Relaxed surfaces of Mg2Rh3Sb (R-3m)

Miller indices refer to the conventional cell with roughly a = 5.4 Å, c = 12.2 Å. A slab's termination, or an adsorbate's site, needn't be the most stable one. Unless it was free, the lattice is the bulk crystal's, which may come from another functional.

A (10-11) slab (16 Mg, 24 Rh and 8 Sb atoms), relaxed in PBEsol with the first 26 atoms held:
48
Lattice="5.0823 0 0 -0.7412 9.1909 0 0 0 31.8793" pbc="T T F"
Mg 0.632 3.621 11.555
Mg 2.803 8.216 11.555
Rh 3.256 2.063 12.098
Rh 0.344 6.658 12.098
Mg 0.797 0.505 12.642
Mg 2.968 5.101 12.642
Rh 3.256 0.453 14.291
Rh 1.8 2.751 14.291
Sb 4.341 2.751 14.291
Rh 0.344 5.048 14.291
Sb 1.429 7.346 14.291
Rh 3.97 7.346 14.291
Mg 0.632 0.401 15.94
Mg 2.803 4.996 15.94
Rh 0.344 3.438 16.483
Rh 2.515 8.034 16.483
Mg 2.968 1.88 17.026
Mg 0.056 6.476 17.026
Rh 0.344 1.828 18.675
Sb 1.429 4.126 18.675
Rh 3.97 4.126 18.675
Rh 2.515 6.424 18.675
Rh 1.059 8.721 18.675
Sb 3.6 8.721 18.675
Mg 2.803 1.776 20.324
Mg -0.109 6.371 20.324
Mg 3.653 2.215 7.534
Rh 1.091 1.022 7.716
Rh 3.513 4.871 7.687
Mg 1.011 3.825 8.206
Mg 2.748 8.285 8.521
Sb 4.516 5.979 9.712
Sb 2.069 1.463 9.945
Rh 0.313 8.33 9.933
Rh 4.603 1.265 9.952
Rh 3.258 3.725 10.037
Rh 1.963 6.01 9.952
Rh 0.489 0.252 20.875
Rh 2.56 4.87 20.922
Mg 0.047 3.212 21.181
Mg 2.191 7.844 21.358
Rh 3.919 0.956 22.802
Rh 0.6 5.349 22.78
Rh -0.569 7.638 22.767
Rh 2.33 3.082 22.93
Sb 1.412 0.665 23.289
Sb 3.098 5.559 23.383
Mg -0.223 3.142 24.011

A (10-11) slab (8 Mg, 12 Rh and 4 Sb atoms), relaxed in PBEsol with the first 12 atoms held:
24
Lattice="5.0823 0 0 -2.1705 4.5954 0 0 0 30.2303" pbc="T T F"
Mg -0.632 3.621 11.555
Rh 1.826 2.063 12.098
Mg 4.285 0.505 12.642
Rh 1.826 0.453 14.291
Sb 0.741 2.751 14.291
Rh 3.282 2.751 14.291
Mg 4.45 0.401 15.94
Rh -0.344 3.438 16.483
Mg 2.115 1.88 17.026
Rh -0.344 1.828 18.675
Sb -1.429 4.126 18.675
Rh 1.112 4.126 18.675
Mg 1.489 2.277 7.475
Rh 3.931 0.729 7.675
Mg -0.896 3.788 8.359
Rh 0.381 1.368 9.903
Sb 2.937 1.36 9.908
Rh 1.838 3.667 9.903
Mg 2.333 1.742 20.261
Rh 4.635 0.283 20.883
Mg 0.051 3.188 21.406
Rh 1.367 0.842 22.719
Rh 2.735 2.999 22.719
Sb 3.914 0.74 23.341

A (01-12) slab (16 Mg, 24 Rh and 8 Sb atoms), relaxed in PBEsol with the first 20 atoms held:
48
Lattice="5.0823 0 0 0 10.8805 0 0 0 29.1557" pbc="T T F"
Mg 2.115 2.72 11.792
Mg 2.115 8.16 11.792
Rh 4.738 1.36 12.726
Rh 4.738 4.08 12.726
Rh 4.738 6.8 12.726
Rh 4.738 9.52 12.726
Mg 2.28 0 13.66
Mg 2.28 5.44 13.66
Rh 1.112 2.72 14.578
Sb 3.653 2.72 14.578
Rh 1.112 8.16 14.578
Sb 3.653 8.16 14.578
Mg 5.026 0 15.496
Mg 5.026 5.44 15.496
Rh 2.568 1.36 16.43
Rh 2.568 4.08 16.43
Rh 2.568 6.8 16.43
Rh 2.568 9.52 16.43
Mg 0.109 2.72 17.364
Mg 0.109 8.16 17.364
Sb 2.144 8.16 6.854
Rh 4.666 8.16 7.56
Mg 4.206 5.633 8.318
Mg 4.206 10.687 8.318
Rh 1.826 6.827 9.02
Rh 1.826 9.494 9.02
Rh 1.921 1.486 9.151
Rh 1.921 3.954 9.151
Mg 4.438 2.72 9.971
Mg 4.423 8.16 10.134
Sb 0.741 0.017 10.845
Sb 0.741 5.423 10.845
Rh 3.273 0.05 10.908
Rh 3.273 5.391 10.908
Rh 4.032 5.49 18.248
Rh 4.032 10.831 18.248
Sb 1.482 5.457 18.311
Sb 1.482 10.863 18.311
Mg 2.883 2.72 19.021
Mg 2.867 8.16 19.185
Rh 0.302 6.926 20.005
Rh 0.302 9.394 20.005
Rh 0.397 1.386 20.136
Rh 0.397 4.054 20.136
Mg 3.1 0.193 20.838
Mg 3.1 5.247 20.838
Rh 2.639 2.72 21.596
Sb 0.079 2.72 22.301

A (02-21) slab (20 Mg, 30 Rh and 10 Sb atoms), relaxed in PBEsol with the first 18 atoms held:
60
Lattice="5.4402 0 0 0 16.2877 0 0 0 25.8974" pbc="T T F"
Mg 0 2.812 10.924
Mg 2.72 10.956 10.924
Sb 0 7.235 11.793
Sb 2.72 15.379 11.793
Mg 2.72 3.515 12.662
Mg 0 11.658 12.662
Rh 1.36 0.9 12.949
Rh 4.08 0.9 12.949
Rh 0 4.972 12.949
Rh 1.36 9.044 12.949
Rh 4.08 9.044 12.949
Rh 2.72 13.116 12.949
Mg 2.72 6.43 13.235
Mg 0 14.574 13.235
Sb 0 2.709 14.104
Sb 2.72 10.853 14.104
Mg 0 7.132 14.974
Mg 2.72 15.276 14.974
Sb 0 0.375 7.389
Rh 2.72 7.056 8.422
Mg 2.72 12.723 8.431
Rh 0 14.348 8.416
Mg 0 4.409 8.503
Sb 2.72 4.411 8.516
Rh 1.371 2.131 8.645
Rh 4.07 2.131 8.645
Rh 1.502 9.63 8.609
Rh 3.939 9.63 8.609
Mg 2.72 15.762 8.736
Mg 0 7.441 8.832
Sb 0 11.738 9.048
Mg 0 16.225 10.453
Rh 1.408 5.454 10.578
Rh 4.032 5.454 10.578
Rh 1.319 13.508 10.631
Rh 4.122 13.508 10.631
Rh 2.72 1.411 10.668
Mg 2.72 8.136 10.673
Rh 0 9.657 10.736
Rh 0 0.287 15.162
Mg 2.72 1.808 15.224
Rh 2.72 8.533 15.229
Rh 1.408 4.491 15.319
Rh 4.032 4.491 15.319
Rh 1.319 12.724 15.266
Rh 4.122 12.724 15.266
Mg 0 10.007 15.445
Sb 0 14.494 16.85
Mg 0 2.504 17.065
Mg 2.72 10.47 17.161
Rh 1.502 0.314 17.288
Rh 3.939 0.314 17.288
Rh 1.371 7.814 17.252
Rh 4.07 7.814 17.252
Mg 0 5.535 17.394
Sb 2.72 5.533 17.381
Rh 2.72 2.888 17.475
Rh 0 11.884 17.481
Mg 2.72 13.509 17.466
Sb 0 9.569 18.508

A (0001) slab (16 Mg, 24 Rh and 8 Sb atoms), relaxed in PBEsol with the first 22 atoms held:
48
Lattice="5.4402 0 0 0 9.4228 0 0 0 30.322" pbc="T T F"
Mg 0 0 11.678
Mg 2.72 4.711 11.678
Rh 2.72 0 13.163
Rh 1.36 2.356 13.163
Rh 4.08 2.356 13.163
Rh 0 4.711 13.163
Rh 1.36 7.067 13.163
Rh 4.08 7.067 13.163
Mg 0 0 14.649
Mg 2.72 4.711 14.649
Sb 2.72 1.57 15.161
Sb 0 6.282 15.161
Mg 0 3.141 15.673
Mg 2.72 7.852 15.673
Rh 1.36 0.785 17.159
Rh 4.08 0.785 17.159
Rh 2.72 3.141 17.159
Rh 1.36 5.497 17.159
Rh 4.08 5.497 17.159
Rh 0 7.852 17.159
Mg 0 3.141 18.644
Mg 2.72 7.852 18.644
Sb 0 0.064 7.117
Mg 2.72 1.869 8.084
Mg 0 6.529 8.146
Rh 0 1.986 8.8
Rh 2.72 6.45 9.072
Rh 1.377 8.965 9.23
Rh 4.064 8.965 9.23
Rh 1.428 4.205 9.278
Rh 4.012 4.205 9.278
Mg 2.72 1.564 10.871
Mg 0 6.238 10.898
Sb 0 3.147 11.109
Sb 2.72 7.839 11.127
Sb 0 0.013 19.195
Sb 2.72 4.705 19.213
Mg 2.72 1.614 19.424
Mg 0 6.288 19.45
Rh 1.292 3.648 21.044
Rh 4.148 3.648 21.044
Rh 1.343 8.31 21.092
Rh 4.097 8.31 21.092
Rh 0 1.403 21.25
Rh 2.72 5.866 21.522
Mg 2.72 1.323 22.176
Mg 0 5.983 22.238
Sb 2.72 7.788 23.205

A (11-23) slab (10 Mg, 15 Rh and 5 Sb atoms), relaxed in PBEsol with the first 11 atoms held:
30
Lattice="5.0823 0 0 -2.1705 8.9616 0 0 0 24.7466" pbc="T T F"
Rh -0.344 5.066 10.831
Mg 2.115 0.964 11.667
Rh -0.344 2.589 11.955
Sb -1.429 7.07 11.955
Rh 1.112 7.07 11.955
Mg 2.28 4.213 12.244
Rh 4.738 0.112 13.08
Mg -0.056 4.972 13.916
Rh 1.112 2.116 14.204
Sb 3.653 2.116 14.204
Rh 2.568 6.596 14.204
Sb 0.41 7.536 7.245
Mg 4.235 1.39 7.55
Rh 1.405 5.053 7.555
Rh 2.906 7.763 7.75
Mg -1.112 5.161 8.102
Rh 1.745 0.956 8.522
Sb 0.798 3.22 9.338
Rh 3.306 2.93 9.686
Mg 1.957 6.14 9.731
Rh -0.336 7.701 9.76
Mg 4.456 0.231 10.155
Mg 0.228 8.177 14.424
Rh 2.669 4.135 15.42
Mg -2.114 8.952 16.018
Rh -0.688 6.211 16.194
Rh 2.385 1.599 16.359
Mg 0.134 3.451 16.482
Sb 1.892 6.153 16.782
Rh 0.553 8.269 17.109

A (11-20) slab (20 Mg, 30 Rh and 10 Sb atoms), relaxed in PBEsol with the first 16 atoms held:
60
Lattice="8.5861 0 0 3.447 8.7697 0 0 0 27.9406" pbc="T T F"
Rh 2.147 0 12.61
Rh 6.44 0 12.61
Rh 3.87 4.385 12.61
Rh 8.163 4.385 12.61
Sb 4.293 0 13.97
Mg 8.684 1.649 13.97
Rh 3.008 2.192 13.97
Mg 5.919 2.736 13.97
Sb 1.723 4.385 13.97
Mg 6.114 6.034 13.97
Rh 9.025 6.577 13.97
Mg 3.349 7.121 13.97
Rh 2.147 0 15.33
Rh 6.44 0 15.33
Rh 3.87 4.385 15.33
Rh 8.163 4.385 15.33
Rh 7.242 0.064 7.599
Rh 4.791 8.706 7.599
Sb 4.293 0 8.035
Sb 1.723 4.385 8.318
Rh 2.914 2.127 8.678
Rh 9.119 6.642 8.678
Mg 5.767 2.543 8.843
Mg 6.266 6.227 8.843
Mg 8.685 1.861 8.85
Mg 3.348 6.909 8.85
Rh 6.274 0.043 9.943
Rh 3.798 4.325 9.865
Rh 8.235 4.444 9.865
Rh 5.759 8.726 9.943
Sb 0 0 11.229
Sb 6.017 4.385 11.204
Mg 4.324 1.594 11.312
Rh 7.312 2.197 11.308
Mg 1.646 2.786 11.298
Mg 10.387 5.983 11.298
Rh 4.721 6.573 11.308
Mg 7.709 7.175 11.312
Mg 4.371 1.598 16.643
Rh 7.29 2.188 16.633
Mg 1.693 2.79 16.629
Mg 10.34 5.979 16.629
Rh 4.743 6.582 16.633
Mg 7.662 7.171 16.643
Sb 0 0 16.737
Sb 6.017 4.385 16.712
Rh 8.329 4.342 17.998
Rh 3.704 4.428 17.998
Rh 2.219 0.06 18.075
Rh 9.814 8.71 18.075
Mg 8.836 1.842 19.097
Mg 5.918 2.524 19.09
Mg 6.116 6.245 19.09
Mg 3.197 6.928 19.097
Rh 3.103 2.258 19.263
Rh 8.93 6.512 19.263
Sb 4.293 0 19.622
Sb 1.723 4.385 19.905
Rh 7.361 4.321 20.342
Rh 4.672 4.449 20.342

A (12-32) slab (28 Mg, 42 Rh and 14 Sb atoms), relaxed in PBEsol with the first 32 atoms held:
84
Lattice="9.2207 0 0 1.9842 13.0129 0 0 0 26.2889" pbc="T T F"
Mg 3.558 4.747 11.007
Mg 9.161 11.253 11.007
Rh 3.808 1.828 11.437
Rh 6.609 5.081 11.437
Rh 9.41 8.335 11.437
Rh 2.991 11.588 11.437
Mg 9.66 5.416 11.868
Mg 6.042 11.922 11.868
Sb 1.605 0.892 12.291
Rh 6.215 0.892 12.291
Rh 2.597 7.399 12.291
Sb 7.207 7.399 12.291
Mg 8.373 2.876 12.714
Mg 4.755 9.382 12.714
Rh 2.203 3.21 13.144
Rh 5.004 6.463 13.144
Rh 7.806 9.716 13.144
Rh 10.607 12.97 13.144
Mg 5.254 3.544 13.575
Mg 1.636 10.051 13.575
Sb 2.801 5.528 13.998
Rh 7.412 5.528 13.998
Rh 3.793 12.034 13.998
Sb 8.404 12.034 13.998
Mg 3.967 1.004 14.421
Mg 9.569 7.511 14.421
Rh 7.018 1.339 14.851
Rh 9.819 4.592 14.851
Rh 3.399 7.845 14.851
Rh 6.201 11.098 14.851
Mg 0.848 1.673 15.282
Mg 6.45 8.18 15.282
Sb 5.299 6.318 7.151
Rh 9.966 6.341 7.603
Mg 3.277 8.323 7.881
Mg 6.973 1.983 8.001
Sb 0.917 3.819 8.069
Rh 6.247 8.436 8.201
Rh 0.293 1.261 8.318
Rh 3.123 5.373 8.267
Rh 9.268 12.312 8.327
Sb 6.954 11.032 8.539
Mg 3.665 2.701 8.809
Mg 9.067 8.793 8.754
Rh 5.613 4.588 8.959
Rh 2.264 11.588 9.022
Mg 7.848 6.194 9.208
Mg 2.504 0.016 9.473
Rh 4.621 10.178 9.559
Rh 5.339 0.329 9.712
Rh 8.267 3.559 9.84
Rh 1.834 6.931 9.762
Mg 4.891 7.229 10.251
Mg 8.388 0.753 10.495
Rh 1.454 2.793 10.461
Sb 2.407 9.295 10.505
Sb 6.013 2.727 10.628
Rh 6.977 9.422 10.619
Rh 3.032 3.504 15.67
Sb 3.995 10.199 15.66
Sb 7.601 3.632 15.783
Rh 8.555 10.134 15.828
Mg 10.841 12.173 15.794
Mg 5.117 5.697 16.038
Rh 1.741 9.368 16.449
Rh 8.174 5.996 16.526
Rh 4.669 12.598 16.576
Rh 5.388 2.748 16.73
Mg 7.504 12.911 16.816
Mg 2.16 6.733 17.08
Rh 7.745 1.339 17.266
Rh 4.396 8.339 17.33
Mg 0.941 4.134 17.535
Mg 6.343 10.225 17.48
Sb 3.054 1.895 17.75
Rh 0.74 0.615 17.961
Rh 6.885 7.553 18.021
Rh 9.715 11.666 17.97
Rh 3.761 4.49 18.088
Sb 9.092 9.107 18.22
Mg 3.036 10.944 18.288
Mg 6.731 4.603 18.407
Rh 9.263 6.585 18.686
Sb 4.709 6.608 19.138

A (21-31) slab (24 Mg, 36 Rh and 12 Sb atoms), relaxed in PBEsol with the first 26 atoms held:
72
Lattice="10.1645 0 0 1.4294 11.4399 0 0 0 24.9084" pbc="T T F"
Rh 5.426 8.024 10.693
Rh 10.509 8.024 10.693
Mg 0.797 3.196 10.911
Mg 5.879 3.196 10.911
Rh 1.085 0.182 11.574
Rh 6.168 0.182 11.574
Rh 1.8 5.902 11.574
Sb 4.341 5.902 11.574
Rh 6.882 5.902 11.574
Sb 9.423 5.902 11.574
Mg 2.803 8.608 12.236
Mg 7.885 8.608 12.236
Rh 3.256 3.78 12.454
Rh 8.338 3.78 12.454
Mg 5.138 10.391 12.672
Mg 10.221 10.391 12.672
Sb 2.171 1.657 13.335
Rh 4.712 1.657 13.335
Sb 7.253 1.657 13.335
Rh 9.794 1.657 13.335
Rh 5.426 7.377 13.335
Rh 10.509 7.377 13.335
Mg 0.632 4.363 13.997
Mg 5.714 4.363 13.997
Rh 2.515 10.975 14.216
Rh 7.597 10.975 14.216
Rh 3.291 5.513 7.55
Sb 2.129 3.195 7.697
Sb 7.226 3.095 7.817
Mg 8.685 0.452 7.94
Mg 3.646 0.529 7.962
Rh 9.778 2.959 8.247
Rh 4.695 3.054 8.223
Rh 5.548 8.202 8.184
Rh 10.809 8.327 8.19
Mg 5.678 5.611 8.86
Mg 0.8 5.663 8.885
Rh 6.218 1.04 9.036
Rh 1.221 1.092 9.029
Mg 8.128 7.429 9.227
Mg 3.081 7.544 9.197
Sb 6.749 10.083 9.516
Sb 1.672 10.181 9.581
Rh 8.288 4.425 9.761
Rh 3.164 4.281 9.892
Rh 4.202 10.249 9.908
Rh 9.269 10.207 9.883
Mg 8.631 1.463 10.637
Mg 3.557 1.475 10.653
Mg 2.963 6.096 14.272
Mg 8.037 6.084 14.255
Rh 8.429 3.278 15.016
Rh 3.754 8.792 15.026
Rh 8.821 8.75 15
Rh 3.306 3.134 15.148
Sb 1.186 8.818 15.327
Sb 6.274 8.916 15.393
Mg 8.513 0.015 15.712
Mg 3.465 0.13 15.682
Rh 5.376 6.519 15.872
Rh 10.372 6.467 15.879
Mg 0.629 1.896 16.024
Mg 5.916 1.948 16.048
Rh 6.899 4.505 16.685
Rh 1.815 4.6 16.661
Rh 2.214 10.672 16.718
Rh 7.476 10.797 16.725
Mg 7.948 7.03 16.946
Mg 2.909 7.107 16.969
Sb 4.368 4.464 17.091
Sb 9.465 4.364 17.211
Rh 8.303 2.046 17.358

A (11-26) slab (28 Mg, 42 Rh and 14 Sb atoms), relaxed in PBEsol with the first 32 atoms held:
84
Lattice="9.2207 0 0 3.6183 13.7955 0 0 0 25.611" pbc="T T F"
Mg 7.676 5.728 10.803
Mg 4.875 12.626 10.803
Rh 1.415 1.901 11.195
Rh 4.625 5.35 11.195
Rh 7.835 8.799 11.195
Rh 11.044 12.248 11.195
Mg 1.574 4.971 11.588
Mg 7.993 11.869 11.588
Rh 3.823 2.879 12
Sb 8.433 2.879 12
Sb 5.632 9.776 12
Rh 10.242 9.776 12
Mg 6.071 0.786 12.413
Mg 3.27 7.684 12.413
Rh 3.02 0.407 12.806
Rh 6.23 3.856 12.806
Rh 9.44 7.305 12.806
Rh 3.429 10.754 12.806
Mg 9.19 0.029 13.198
Mg 6.389 6.926 13.198
Sb 4.027 4.834 13.611
Rh 8.637 4.834 13.611
Rh 5.836 11.732 13.611
Sb 10.446 11.732 13.611
Mg 1.665 2.741 14.024
Mg 8.084 9.639 14.024
Rh 7.835 2.363 14.416
Rh 1.824 5.811 14.416
Rh 5.033 9.26 14.416
Rh 8.243 12.709 14.416
Mg 4.784 1.984 14.808
Mg 11.203 8.882 14.808
Sb 9.432 4.497 7.203
Rh 4.918 3.59 7.707
Rh 4.263 1.259 8.005
Mg 7.132 1.969 8.002
Mg 4.477 8.954 8.07
Rh 11.212 10.08 8.124
Rh 7.146 4.818 8.328
Rh 4.518 11.64 8.321
Mg 1.128 0.941 8.571
Sb 4.816 5.966 8.579
Sb 11.478 12.605 8.568
Mg 7.434 7.673 8.664
Mg 8.812 11.116 8.808
Rh 6.728 12.79 8.793
Rh 9.693 6.024 9.193
Mg 2.721 3.734 9.266
Rh 9.114 3.321 9.456
Rh 6.308 10.311 9.562
Rh 9.439 13.757 9.611
Sb 9.999 8.531 9.741
Rh 2.851 7.018 9.822
Mg 5.836 3.125 10.171
Rh 8.189 0.888 10.325
Mg 3.264 10.051 10.307
Sb 3.602 0.895 10.387
Rh 5.44 7.763 10.429
Rh 4.219 6.847 15.182
Sb 6.057 13.715 15.224
Mg 6.395 4.559 15.304
Rh 10.69 13.722 15.286
Mg 3.822 11.485 15.44
Rh 6.808 7.592 15.789
Sb 8.88 6.079 15.87
Rh 9.44 0.854 16
Rh 3.35 4.299 16.049
Rh 9.765 11.289 16.155
Mg 6.938 10.876 16.345
Rh 9.186 8.586 16.418
Rh 2.931 1.82 16.818
Mg 10.068 3.494 16.803
Mg 2.225 6.937 16.947
Sb 7.402 2.005 17.043
Sb 4.843 8.644 17.032
Mg 8.53 13.669 17.04
Rh 5.141 2.97 17.29
Rh 11.733 9.792 17.283
Rh 7.667 4.53 17.487
Mg 5.182 5.656 17.541
Mg 11.747 12.641 17.609
Rh 5.395 13.351 17.606
Rh 4.741 11.02 17.905
Sb 9.447 10.113 18.408
